Relaxed point defects in ZrTe4 (P4/mcc)

Each is one defect in a periodic cell, named by the atoms that it adds and removes. Nearby atoms may have rearranged, and its site needn't be the most stable one. Unless it was free, the lattice is the bulk crystal's, which may come from another functional.

One interstitial H atom (HTe8Zr2), relaxed in r2SCAN+rVV10 with the lattice free:
11
Lattice="0.0092 -6.6169 0.0158 6.6785 6.6076 -0.0321 -0.0263 6.5998 7.1828" pbc="T T T"
Te 4.475 0.921 0.11
Te 5.763 4.388 0.114
Te 0.905 -4.466 0.168
H 1.918 -0.843 1.589
Zr 6.629 6.563 1.932
Te 0.882 -2.257 3.746
Te 2.18 0.9 3.73
Te 4.405 5.663 3.7
Te 5.685 8.777 3.701
Zr 6.635 6.578 5.493
Te 2.308 5.578 7.054
